Relaxed structures from a DFT study of O on S's site beside O on S's site in the same plane in free-standing monolayer 2H-MoS2

They can include metastable forms and reference structures, such as a clean host or a free molecule. Learned potentials proposed many of the starting structures, and made any amorphous part.

A slab (Mo36O2S70, charge +2), relaxed in r2SCAN+rVV10:
108
Lattice="19.0338 0 0 -9.5169 16.4837 0 0 0 19" pbc="T T F"
S -0.01 1.823 7.806
S -1.597 4.572 7.806
S 3.179 1.84 7.992
S 12.69 1.834 8.044
S 15.874 1.838 7.97
S 1.596 4.583 7.967
S 14.272 4.593 8.012
S -3.183 7.317 8.012
S 0.012 7.326 7.992
S -1.585 10.081 8.038
S -7.944 15.561 8.013
S -4.75 15.564 8.038
S 4.761 15.566 8.044
S 7.942 15.556 8.013
S 6.349 1.837 8.058
S 9.519 1.837 8.071
S 4.763 4.587 8.056
S 7.933 4.585 8.082
S 11.103 4.584 8.072
S 3.183 7.324 8.056
S 6.349 7.328 8.085
S 9.515 7.327 8.089
S 12.68 7.329 8.065
S -4.763 10.07 8.063
S 1.594 10.073 8.058
S 4.765 10.071 8.082
S 7.931 10.07 8.09
S 11.099 10.07 8.081
S -6.349 12.817 8.063
S -3.171 12.82 8.058
S 0.005 12.823 8.061
S 3.179 12.818 8.071
S 6.351 12.817 8.073
S 9.515 12.81 8.065
S -1.581 15.57 8.061
S 1.589 15.569 8.063
Mo -1.518 2.786 9.417
Mo -0.007 0.095 9.498
Mo 1.503 2.717 9.466
Mo -3.093 5.439 9.498
Mo -0.067 5.436 9.466
Mo 3.154 0.015 9.558
Mo 6.337 0.003 9.605
Mo 9.521 0.002 9.618
Mo 12.706 0.009 9.603
Mo 15.891 0.03 9.558
Mo 4.733 2.748 9.589
Mo 7.927 2.748 9.624
Mo 11.119 2.749 9.616
Mo 14.317 2.756 9.558
Mo 3.138 5.474 9.585
Mo 6.334 5.492 9.63
Mo 9.523 5.493 9.637
Mo 12.715 5.492 9.606
Mo -4.746 8.222 9.601
Mo -1.581 8.217 9.558
Mo 1.575 8.218 9.589
Mo 4.752 8.233 9.63
Mo 7.93 8.241 9.646
Mo 11.109 8.24 9.636
Mo -6.343 10.989 9.624
Mo -3.169 10.981 9.606
Mo -0.001 10.98 9.605
Mo 3.172 10.984 9.624
Mo 6.347 10.994 9.638
Mo 9.519 10.994 9.636
Mo -4.763 13.742 9.606
Mo -1.585 13.736 9.613
Mo 1.591 13.738 9.618
Mo 4.769 13.748 9.616
Mo -7.941 13.755 9.601
Mo 7.942 13.759 9.607
O -0.032 1.887 10.515
O -1.554 4.522 10.515
S 3.072 1.85 11.089
S 12.741 1.847 11.143
S 15.992 1.906 11.064
S 1.461 4.505 11.062
S 14.374 4.572 11.108
S -3.125 7.243 11.102
S -0.033 7.229 11.089
S -1.583 10.037 11.142
S -7.978 15.649 11.102
S -4.788 15.587 11.142
S 4.798 15.604 11.143
S 7.976 15.656 11.108
S 6.315 1.832 11.158
S 9.526 1.833 11.172
S 4.714 4.564 11.154
S 7.925 4.573 11.185
S 11.135 4.575 11.172
S 3.138 7.293 11.153
S 6.332 7.318 11.191
S 9.525 7.322 11.194
S 12.717 7.314 11.169
S 1.573 10.046 11.158
S -4.743 10.055 11.162
S 4.751 10.07 11.185
S 7.932 10.08 11.194
S 11.112 10.078 11.187
S -6.351 12.841 11.162
S -3.175 12.818 11.16
S 0 12.813 11.165
S 3.179 12.827 11.172
S 6.358 12.849 11.173
S 9.521 12.85 11.169
S -1.592 15.57 11.165
S 1.602 15.576 11.166

A slab (Mo36O2S70, charge +2, net moment 2 μB), relaxed in r2SCAN+rVV10:
108
Lattice="19.0338 0 0 -9.5169 16.4837 0 0 0 19" pbc="T T F"
S -0.013 1.824 7.806
S -1.597 4.573 7.805
S 3.179 1.842 7.99
S 12.692 1.834 8.036
S 15.873 1.835 7.964
S 1.595 4.58 7.962
S 4.758 4.588 8.049
S 14.27 4.594 8.007
S -3.185 7.313 8.006
S 0.009 7.326 7.987
S 3.184 7.323 8.05
S -1.583 10.079 8.034
S -7.946 15.559 8.008
S -4.755 15.566 8.032
S 4.76 15.568 8.038
S 7.944 15.558 8.007
S 6.346 1.834 8.053
S 9.516 1.839 8.065
S 7.934 4.585 8.076
S 11.103 4.581 8.066
S 6.347 7.324 8.079
S 9.512 7.328 8.084
S 12.683 7.329 8.059
S -4.766 10.07 8.057
S 1.592 10.068 8.052
S 4.762 10.072 8.077
S 7.933 10.07 8.084
S 11.098 10.067 8.076
S -6.348 12.818 8.059
S -3.173 12.817 8.053
S 0.002 12.824 8.057
S 3.181 12.819 8.065
S 6.35 12.815 8.067
S 9.513 12.813 8.059
S -1.579 15.571 8.057
S 1.588 15.565 8.058
Mo -1.521 2.787 9.415
Mo -0.007 0.096 9.497
Mo 1.498 2.715 9.466
Mo -3.092 5.436 9.496
Mo -0.065 5.435 9.463
Mo 3.151 0.015 9.557
Mo 6.335 -0.001 9.603
Mo 9.523 0.005 9.616
Mo 12.703 0.011 9.6
Mo 15.892 0.026 9.556
Mo 4.735 2.75 9.588
Mo 7.924 2.749 9.622
Mo 11.121 2.746 9.613
Mo 14.317 2.758 9.555
Mo 3.136 5.476 9.583
Mo 6.333 5.488 9.628
Mo 9.525 5.495 9.634
Mo 12.711 5.492 9.604
Mo -4.744 8.224 9.599
Mo -1.587 8.214 9.557
Mo 1.575 8.214 9.587
Mo 4.753 8.233 9.628
Mo 7.926 8.241 9.643
Mo 11.111 8.236 9.633
Mo -3.168 10.977 9.604
Mo 0.002 10.981 9.603
Mo 3.167 10.985 9.622
Mo 6.348 10.991 9.635
Mo 9.52 10.997 9.633
Mo 12.686 10.987 9.621
Mo -4.761 13.746 9.604
Mo -1.591 13.735 9.611
Mo 1.593 13.734 9.616
Mo 4.771 13.75 9.613
Mo -7.942 13.752 9.599
Mo 7.94 13.76 9.605
O -0.036 1.89 10.524
O -1.552 4.522 10.522
S 12.745 1.848 11.144
S 3.072 1.852 11.09
S 15.992 1.904 11.066
S 1.459 4.503 11.065
S 14.372 4.574 11.109
S -3.126 7.238 11.105
S -0.036 7.227 11.09
S -1.581 10.035 11.142
S -7.981 15.647 11.105
S -4.792 15.589 11.144
S 4.797 15.607 11.143
S 7.978 15.658 11.111
S 6.313 1.83 11.16
S 9.524 1.835 11.173
S 4.71 4.566 11.156
S 7.927 4.574 11.185
S 11.134 4.572 11.173
S 3.14 7.293 11.155
S 6.331 7.314 11.191
S 9.522 7.324 11.194
S 12.719 7.313 11.17
S 1.571 10.041 11.16
S -4.746 10.055 11.163
S 4.748 10.071 11.184
S 7.934 10.081 11.195
S 11.111 10.074 11.187
S -6.35 12.842 11.163
S -3.178 12.813 11.162
S -0.003 12.814 11.165
S 3.182 12.827 11.173
S 6.357 12.846 11.173
S 9.518 12.852 11.171
S -1.591 15.572 11.165
S 1.602 15.573 11.166

A slab (Mo36O2S70, charge +1, net moment 1 μB), relaxed in r2SCAN+rVV10:
108
Lattice="19.0338 0 0 -9.5169 16.4837 0 0 0 19" pbc="T T F"
S -0.011 1.824 7.807
S -1.597 4.572 7.808
S 3.178 1.841 7.989
S 12.69 1.834 8.038
S 15.874 1.838 7.965
S 1.595 4.583 7.964
S 14.272 4.593 8.007
S -3.184 7.316 8.008
S 0.012 7.326 7.989
S -1.585 10.08 8.035
S -7.945 15.562 8.008
S -4.752 15.564 8.035
S 4.762 15.566 8.038
S 7.942 15.556 8.007
S 6.347 1.838 8.055
S 9.518 1.837 8.067
S 4.761 4.588 8.052
S 7.932 4.585 8.078
S 11.103 4.585 8.067
S 3.182 7.323 8.052
S 6.348 7.327 8.082
S 9.514 7.327 8.085
S 12.68 7.329 8.06
S -4.763 10.069 8.058
S 1.593 10.071 8.055
S 4.764 10.07 8.078
S 7.931 10.07 8.085
S 11.099 10.07 8.077
S -6.35 12.817 8.058
S -3.172 12.82 8.055
S 0.005 12.822 8.058
S 3.178 12.818 8.067
S 6.35 12.817 8.067
S 9.515 12.81 8.06
S -1.582 15.57 8.058
S 1.589 15.569 8.059
Mo -1.519 2.785 9.415
Mo -0.008 0.095 9.496
Mo 1.502 2.717 9.465
Mo -3.094 5.439 9.496
Mo -0.067 5.436 9.465
Mo 3.152 0.015 9.556
Mo 6.336 0.003 9.603
Mo 9.521 0.003 9.616
Mo 12.707 0.009 9.599
Mo 15.892 0.03 9.554
Mo 4.732 2.749 9.588
Mo 7.927 2.748 9.622
Mo 11.119 2.75 9.612
Mo 14.317 2.758 9.554
Mo 3.138 5.474 9.584
Mo 6.334 5.492 9.628
Mo 9.523 5.493 9.634
Mo 12.715 5.493 9.603
Mo -4.747 8.222 9.598
Mo -1.583 8.215 9.557
Mo 1.575 8.217 9.588
Mo 4.751 8.233 9.628
Mo 7.93 8.241 9.643
Mo 11.108 8.24 9.632
Mo -6.343 10.989 9.62
Mo -3.17 10.98 9.603
Mo -0.001 10.979 9.603
Mo 3.172 10.984 9.622
Mo 6.347 10.994 9.634
Mo 9.518 10.994 9.632
Mo -4.764 13.742 9.603
Mo -1.586 13.736 9.611
Mo 1.591 13.738 9.616
Mo 4.77 13.748 9.612
Mo -7.942 13.756 9.598
Mo 7.943 13.758 9.603
O -0.033 1.887 10.522
O -1.554 4.521 10.522
S 12.743 1.848 11.14
S 3.07 1.85 11.09
S 15.992 1.906 11.064
S 1.46 4.505 11.064
S 14.374 4.573 11.107
S -3.126 7.241 11.103
S -0.034 7.227 11.09
S -1.584 10.035 11.141
S -7.98 15.649 11.102
S -4.79 15.588 11.141
S 4.8 15.605 11.14
S 7.975 15.655 11.107
S 6.313 1.833 11.158
S 9.527 1.834 11.17
S 4.713 4.565 11.155
S 7.925 4.573 11.184
S 11.135 4.575 11.171
S 3.138 7.293 11.155
S 6.332 7.318 11.19
S 9.524 7.322 11.193
S 12.716 7.313 11.168
S 1.573 10.045 11.158
S -4.744 10.054 11.161
S 4.751 10.07 11.184
S 7.932 10.081 11.193
S 11.112 10.078 11.185
S -6.353 12.842 11.161
S -3.177 12.817 11.159
S -0.001 12.812 11.164
S 3.179 12.827 11.17
S 6.358 12.849 11.171
S 9.52 12.85 11.168
S -1.593 15.571 11.163
S 1.603 15.577 11.164

A slab (Mo36O2S70), relaxed in r2SCAN+rVV10:
108
Lattice="19.0338 0 0 -9.5169 16.4837 0 0 0 19" pbc="T T F"
S -0.012 1.824 7.811
S -1.598 4.57 7.811
S 3.175 1.842 7.987
S 12.693 1.836 8.034
S 15.875 1.839 7.96
S 1.593 4.582 7.961
S 4.758 4.587 8.046
S 14.274 4.593 8.002
S -3.184 7.312 8.004
S 0.011 7.321 7.987
S 3.18 7.321 8.046
S -1.586 10.076 8.033
S -7.948 15.563 8.005
S -4.755 15.565 8.032
S 4.765 15.568 8.034
S 7.943 15.558 8.003
S 6.344 1.839 8.051
S 9.519 1.838 8.063
S 7.931 4.584 8.073
S 11.105 4.585 8.062
S 6.347 7.327 8.076
S 9.515 7.327 8.079
S 12.682 7.328 8.055
S -4.764 10.067 8.054
S 1.593 10.068 8.051
S 4.764 10.07 8.073
S 7.931 10.07 8.08
S 11.1 10.071 8.072
S -6.352 12.818 8.054
S -3.173 12.819 8.052
S 0.005 12.821 8.056
S 3.18 12.818 8.063
S 6.352 12.819 8.062
S 9.515 12.812 8.055
S -1.583 15.571 8.056
S 1.591 15.57 8.057
Mo -1.522 2.783 9.415
Mo -0.01 0.095 9.497
Mo 1.5 2.718 9.466
Mo -3.095 5.436 9.497
Mo -0.068 5.433 9.467
Mo 3.149 0.016 9.555
Mo 6.334 0.004 9.601
Mo 9.522 0.003 9.613
Mo 12.71 0.011 9.597
Mo 15.895 0.031 9.553
Mo 7.926 2.748 9.618
Mo 4.729 2.752 9.586
Mo 11.121 2.751 9.61
Mo 14.319 2.76 9.553
Mo 3.138 5.474 9.582
Mo 6.333 5.491 9.624
Mo 9.523 5.493 9.63
Mo 12.715 5.493 9.6
Mo -4.747 8.22 9.596
Mo -1.584 8.212 9.556
Mo 1.576 8.213 9.586
Mo 4.75 8.232 9.624
Mo 7.929 8.24 9.637
Mo 11.108 8.239 9.628
Mo -6.344 10.989 9.618
Mo -3.171 10.978 9.601
Mo -0.001 10.976 9.601
Mo 3.172 10.983 9.619
Mo 6.347 10.994 9.63
Mo 9.518 10.994 9.628
Mo -4.766 13.742 9.601
Mo -1.587 13.735 9.609
Mo 1.592 13.737 9.613
Mo 4.772 13.749 9.61
Mo -7.944 13.756 9.597
Mo 7.943 13.758 9.601
O -0.033 1.888 10.535
O -1.554 4.521 10.535
S 12.746 1.85 11.14
S 3.067 1.852 11.092
S 15.995 1.908 11.069
S 1.461 4.505 11.069
S 14.374 4.573 11.111
S -3.127 7.239 11.107
S -0.034 7.224 11.092
S -1.585 10.031 11.139
S -4.793 15.589 11.139
S 4.804 15.607 11.14
S -7.982 15.65 11.107
S 7.976 15.655 11.111
S 6.311 1.835 11.156
S 9.527 1.835 11.168
S 4.712 4.566 11.155
S 7.925 4.574 11.18
S 11.136 4.576 11.17
S 3.138 7.291 11.155
S 6.332 7.318 11.186
S 9.524 7.322 11.189
S 12.716 7.313 11.167
S 1.573 10.041 11.156
S -4.745 10.052 11.161
S 4.752 10.069 11.18
S 7.932 10.08 11.189
S 11.111 10.077 11.182
S -6.355 12.841 11.16
S -3.178 12.816 11.157
S 0 12.811 11.161
S 3.181 12.827 11.168
S 6.359 12.849 11.17
S 9.519 12.849 11.167
S -1.594 15.571 11.161
S 1.605 15.578 11.161

A slab (Mo36O2S70, charge +1, net moment 1 μB), relaxed in HSE06:
108
Lattice="18.902 0 0 -9.451 16.3696 0 0 0 19" pbc="T T F"
S -0.011 1.811 7.823
S -1.587 4.54 7.823
S 3.157 1.827 7.995
S 12.598 1.82 8.042
S 15.763 1.825 7.978
S 1.583 4.552 7.972
S 14.172 4.561 8.015
S -3.163 7.266 8.015
S 0.01 7.276 7.995
S -1.576 10.011 8.037
S 7.886 15.448 8.015
S -7.889 15.453 8.014
S -4.718 15.455 8.036
S 4.725 15.456 8.043
S 6.304 1.824 8.055
S 9.45 1.824 8.067
S 4.729 4.556 8.052
S 7.877 4.553 8.077
S 11.024 4.553 8.068
S 3.16 7.274 8.052
S 6.304 7.277 8.08
S 9.447 7.277 8.084
S 12.59 7.279 8.061
S -4.732 10 8.059
S 1.581 10.003 8.055
S 4.731 10.001 8.077
S 7.875 10 8.084
S 11.021 10.001 8.077
S -6.307 12.728 8.059
S -3.151 12.731 8.055
S 0.003 12.733 8.058
S 3.154 12.728 8.067
S 6.305 12.727 8.069
S 9.449 12.721 8.061
S -1.572 15.462 8.058
S 1.575 15.46 8.06
Mo -1.509 2.766 9.425
Mo -0.007 0.09 9.498
Mo 1.494 2.698 9.466
Mo -3.076 5.404 9.497
Mo -0.066 5.401 9.467
Mo 3.133 0.013 9.553
Mo 6.292 0.003 9.596
Mo 9.453 0.002 9.609
Mo 12.615 0.007 9.594
Mo 15.776 0.025 9.554
Mo 4.701 2.73 9.581
Mo 7.871 2.73 9.614
Mo 11.038 2.731 9.606
Mo 14.212 2.737 9.554
Mo 3.119 5.439 9.577
Mo 6.29 5.454 9.619
Mo 9.455 5.456 9.626
Mo 12.624 5.456 9.598
Mo -1.572 8.162 9.554
Mo 1.565 8.162 9.581
Mo 4.719 8.177 9.619
Mo 7.874 8.184 9.634
Mo 11.029 8.183 9.625
Mo 14.185 8.166 9.593
Mo -6.301 10.913 9.614
Mo -3.15 10.905 9.597
Mo -0.002 10.904 9.597
Mo 3.149 10.908 9.614
Mo 6.302 10.917 9.626
Mo 9.451 10.917 9.625
Mo -4.731 13.645 9.597
Mo -1.576 13.64 9.604
Mo 1.578 13.641 9.609
Mo 4.734 13.65 9.607
Mo 7.887 13.661 9.598
Mo 11.015 13.658 9.593
O -0.032 1.872 10.513
O -1.544 4.492 10.514
S 3.057 1.835 11.079
S 6.272 1.82 11.143
S 12.646 1.832 11.128
S 15.867 1.885 11.057
S 1.459 4.479 11.053
S 4.684 4.534 11.139
S 14.266 4.542 11.097
S -3.108 7.199 11.092
S -0.032 7.186 11.079
S 3.119 7.245 11.14
S -4.714 9.986 11.147
S -1.574 9.97 11.128
S 1.562 9.977 11.143
S -3.155 12.729 11.145
S -0.002 12.724 11.149
S -6.309 12.75 11.147
S -7.92 15.535 11.091
S -4.754 15.477 11.128
S -1.583 15.462 11.149
S 1.587 15.467 11.15
S 4.759 15.491 11.129
S 7.916 15.541 11.097
S 9.457 1.821 11.156
S 7.869 4.542 11.168
S 11.054 4.545 11.157
S 6.288 7.268 11.174
S 9.456 7.272 11.177
S 12.624 7.264 11.154
S 4.718 10 11.168
S 7.876 10.01 11.177
S 11.033 10.007 11.17
S 3.155 12.736 11.156
S 6.312 12.757 11.157
S 9.454 12.757 11.154

A slab (Mo36O2S70), relaxed in HSE06:
108
Lattice="18.902 0 0 -9.451 16.3696 0 0 0 19" pbc="T T F"
S -0.014 1.812 7.824
S -1.587 4.537 7.824
S 3.151 1.829 7.992
S 12.604 1.823 8.039
S 15.765 1.826 7.967
S 1.581 4.55 7.967
S 4.726 4.556 8.049
S 14.175 4.562 8.008
S -3.163 7.26 8.01
S 0.009 7.27 7.992
S 3.158 7.271 8.048
S -1.576 10.006 8.037
S -7.894 15.456 8.01
S -4.723 15.457 8.036
S 4.73 15.46 8.039
S 7.888 15.451 8.009
S 6.3 1.826 8.054
S 9.452 1.825 8.067
S 7.876 4.552 8.076
S 11.027 4.553 8.066
S 6.303 7.276 8.079
S 9.448 7.276 8.083
S 12.592 7.277 8.059
S -4.732 9.997 8.058
S 1.581 9.999 8.054
S 4.731 10.001 8.076
S 7.875 10.001 8.083
S 11.022 10.001 8.076
S -6.309 12.729 8.058
S -3.152 12.73 8.056
S 0.004 12.732 8.06
S 3.156 12.73 8.067
S 6.307 12.73 8.067
S 9.449 12.723 8.06
S -1.573 15.463 8.06
S 1.579 15.462 8.061
Mo -1.514 2.763 9.418
Mo -0.012 0.093 9.497
Mo 1.491 2.699 9.466
Mo -3.075 5.399 9.497
Mo -0.066 5.397 9.467
Mo 3.127 0.015 9.553
Mo 6.29 0.005 9.597
Mo 9.455 0.004 9.609
Mo 12.62 0.01 9.594
Mo 15.783 0.029 9.551
Mo 4.697 2.733 9.581
Mo 7.87 2.73 9.614
Mo 11.043 2.732 9.606
Mo 14.217 2.741 9.55
Mo 3.118 5.438 9.576
Mo 6.289 5.454 9.618
Mo 9.456 5.455 9.625
Mo 12.626 5.456 9.596
Mo -1.574 8.156 9.553
Mo 1.565 8.157 9.58
Mo 4.717 8.176 9.618
Mo 7.874 8.184 9.633
Mo 11.03 8.182 9.624
Mo 14.186 8.162 9.592
Mo -6.301 10.913 9.613
Mo -3.15 10.902 9.597
Mo -0.001 10.901 9.596
Mo 3.149 10.907 9.614
Mo 6.302 10.918 9.626
Mo 9.451 10.918 9.624
Mo -4.734 13.647 9.597
Mo -1.577 13.64 9.604
Mo 1.58 13.642 9.609
Mo 4.737 13.653 9.606
Mo 7.888 13.662 9.597
Mo 11.012 13.66 9.592
O -0.033 1.874 10.527
O -1.543 4.489 10.527
S 3.049 1.839 11.081
S 6.267 1.823 11.143
S 12.655 1.837 11.129
S 15.877 1.891 11.06
S 1.456 4.477 11.058
S 4.68 4.535 11.141
S 14.27 4.541 11.1
S -3.107 7.191 11.096
S -0.033 7.177 11.081
S 3.117 7.242 11.141
S -4.714 9.983 11.147
S -1.575 9.963 11.127
S 1.562 9.972 11.143
S -3.157 12.727 11.144
S -0.001 12.722 11.148
S -6.312 12.752 11.148
S -7.927 15.539 11.096
S -4.759 15.48 11.127
S -1.584 15.464 11.148
S 1.592 15.47 11.149
S 4.768 15.498 11.129
S 7.918 15.544 11.1
S 9.46 1.822 11.155
S 7.869 4.543 11.167
S 11.057 4.545 11.157
S 6.287 7.267 11.173
S 9.457 7.272 11.176
S 12.626 7.263 11.155
S 4.718 10 11.167
S 7.876 10.01 11.176
S 11.033 10.007 11.169
S 3.158 12.737 11.155
S 6.314 12.76 11.158
S 9.453 12.759 11.155

A slab (Mo36O2S70, charge +2), relaxed in HSE06:
108
Lattice="18.902 0 0 -9.451 16.3696 0 0 0 19" pbc="T T F"
S -0.012 1.811 7.82
S -1.586 4.539 7.82
S 3.156 1.827 7.999
S 12.598 1.819 8.047
S 15.764 1.825 7.981
S 1.584 4.551 7.975
S 14.172 4.561 8.019
S -3.162 7.265 8.019
S 0.01 7.276 7.999
S -1.575 10.012 8.041
S 7.886 15.448 8.019
S -7.889 15.453 8.019
S -4.718 15.455 8.041
S 4.725 15.456 8.047
S 6.304 1.823 8.06
S 9.451 1.823 8.072
S 4.73 4.555 8.059
S 7.877 4.553 8.083
S 11.025 4.552 8.075
S 3.16 7.274 8.059
S 6.305 7.277 8.086
S 9.447 7.276 8.09
S 12.59 7.279 8.067
S -4.731 10 8.065
S 1.582 10.004 8.061
S 4.731 10.001 8.083
S 7.875 9.999 8.091
S 11.021 10 8.083
S -6.305 12.728 8.065
S -3.149 12.732 8.06
S 0.004 12.734 8.063
S 3.154 12.729 8.072
S 6.305 12.727 8.075
S 9.449 12.719 8.067
S -1.571 15.461 8.063
S 1.575 15.459 8.064
Mo -1.508 2.767 9.424
Mo -0.007 0.091 9.498
Mo 1.493 2.697 9.468
Mo -3.074 5.402 9.499
Mo -0.066 5.4 9.468
Mo 3.134 0.013 9.556
Mo 6.293 0.001 9.6
Mo 9.454 0.001 9.612
Mo 12.614 0.007 9.597
Mo 15.776 0.026 9.556
Mo 4.702 2.728 9.585
Mo 7.872 2.729 9.618
Mo 11.038 2.729 9.61
Mo 14.213 2.735 9.556
Mo 3.118 5.438 9.58
Mo 6.29 5.454 9.624
Mo 9.456 5.455 9.631
Mo 12.626 5.455 9.601
Mo -4.715 8.166 9.596
Mo -1.571 8.163 9.557
Mo 1.563 8.163 9.585
Mo 4.719 8.176 9.624
Mo 7.874 8.184 9.639
Mo 11.03 8.183 9.629
Mo -6.299 10.913 9.617
Mo -3.148 10.906 9.601
Mo -0.001 10.905 9.6
Mo 3.149 10.909 9.618
Mo 6.301 10.917 9.631
Mo 9.452 10.917 9.629
Mo -4.729 13.645 9.601
Mo -1.575 13.641 9.607
Mo 1.578 13.642 9.612
Mo 4.734 13.65 9.61
Mo -7.887 13.658 9.596
Mo 7.887 13.662 9.601
O -0.032 1.873 10.507
O -1.543 4.491 10.507
S 3.056 1.835 11.079
S 6.272 1.819 11.145
S 12.646 1.831 11.13
S 15.87 1.886 11.055
S 1.458 4.478 11.053
S 4.684 4.533 11.14
S 14.268 4.54 11.097
S -3.106 7.197 11.091
S -0.032 7.185 11.079
S 3.118 7.245 11.14
S -4.712 9.987 11.149
S -1.574 9.971 11.13
S 1.562 9.978 11.145
S -3.154 12.729 11.148
S -6.308 12.751 11.148
S -7.92 15.536 11.091
S -4.753 15.477 11.13
S 4.759 15.492 11.13
S 7.917 15.542 11.097
S 9.458 1.819 11.158
S 7.87 4.541 11.17
S 11.055 4.543 11.159
S 6.288 7.268 11.177
S 9.457 7.271 11.18
S 12.626 7.264 11.156
S 4.717 10 11.171
S 7.876 10.01 11.18
S 11.034 10.008 11.173
S -0.002 12.724 11.152
S 3.154 12.737 11.159
S 6.312 12.757 11.159
S 9.454 12.758 11.156
S -1.582 15.462 11.152
S 1.587 15.466 11.153

A slab (Mo36O2S70, charge -1, net moment 1 μB), relaxed in r2SCAN+rVV10:
108
Lattice="19.0338 0 0 -9.5169 16.4837 0 0 0 19" pbc="T T F"
S -0.01 1.822 7.808
S -1.597 4.573 7.808
S 3.178 1.842 7.989
S 12.692 1.836 8.038
S 15.872 1.837 7.961
S 1.594 4.583 7.962
S 14.272 4.593 8.005
S -3.186 7.315 8.007
S 0.012 7.323 7.989
S -1.585 10.079 8.037
S -7.947 15.562 8.006
S -4.752 15.564 8.036
S 4.764 15.566 8.038
S 7.943 15.556 8.004
S 6.345 1.839 8.056
S 9.519 1.837 8.069
S 4.76 4.587 8.052
S 7.932 4.585 8.08
S 11.103 4.585 8.068
S 3.181 7.321 8.053
S 6.346 7.327 8.084
S 9.514 7.326 8.087
S 12.681 7.33 8.06
S -4.763 10.068 8.058
S 1.593 10.069 8.057
S 4.764 10.069 8.08
S 7.931 10.07 8.087
S 11.099 10.071 8.079
S -6.35 12.819 8.059
S -3.173 12.82 8.057
S 0.006 12.821 8.061
S 3.18 12.819 8.069
S 6.35 12.817 8.068
S 9.516 12.81 8.061
S -1.581 15.571 8.061
S 1.589 15.569 8.062
Mo -1.522 2.784 9.41
Mo -0.01 0.093 9.493
Mo 1.501 2.719 9.464
Mo -3.095 5.437 9.494
Mo -0.066 5.434 9.463
Mo 3.15 0.015 9.555
Mo 6.336 0.004 9.604
Mo 9.522 0.003 9.617
Mo 12.708 0.011 9.599
Mo 15.896 0.029 9.552
Mo 7.926 2.748 9.623
Mo 4.731 2.75 9.588
Mo 11.121 2.75 9.613
Mo 14.319 2.76 9.552
Mo 3.137 5.472 9.585
Mo 6.333 5.491 9.628
Mo 9.523 5.493 9.634
Mo 12.715 5.494 9.603
Mo -4.747 8.222 9.598
Mo -1.583 8.213 9.556
Mo 1.574 8.214 9.588
Mo 4.75 8.232 9.629
Mo 7.929 8.24 9.643
Mo 11.108 8.24 9.632
Mo -6.343 10.99 9.621
Mo -3.171 10.979 9.604
Mo 0 10.977 9.604
Mo 3.171 10.983 9.623
Mo 6.347 10.994 9.635
Mo 9.518 10.994 9.632
Mo -4.765 13.742 9.604
Mo -1.586 13.736 9.612
Mo 1.592 13.738 9.617
Mo 4.771 13.749 9.613
Mo -7.942 13.757 9.598
Mo 7.943 13.759 9.603
O -0.034 1.886 10.527
O -1.554 4.522 10.528
S 3.067 1.852 11.088
S 12.748 1.851 11.139
S 15.996 1.909 11.064
S 1.457 4.503 11.066
S 14.376 4.572 11.108
S -3.127 7.238 11.103
S -0.035 7.221 11.089
S -1.584 10.032 11.139
S -4.793 15.589 11.138
S 4.805 15.607 11.139
S -7.984 15.652 11.104
S 7.978 15.658 11.108
S 6.311 1.834 11.157
S 9.528 1.834 11.169
S 4.712 4.563 11.155
S 7.925 4.574 11.182
S 11.136 4.576 11.171
S 3.137 7.291 11.155
S 6.33 7.317 11.189
S 9.525 7.322 11.192
S 12.718 7.314 11.167
S 1.572 10.042 11.157
S -4.744 10.052 11.161
S 4.751 10.069 11.183
S 7.932 10.082 11.192
S 11.111 10.078 11.184
S -6.354 12.843 11.16
S -3.178 12.817 11.158
S 0 12.81 11.162
S 3.182 12.828 11.169
S 6.359 12.851 11.171
S 9.521 12.85 11.167
S -1.593 15.572 11.162
S 1.605 15.578 11.162
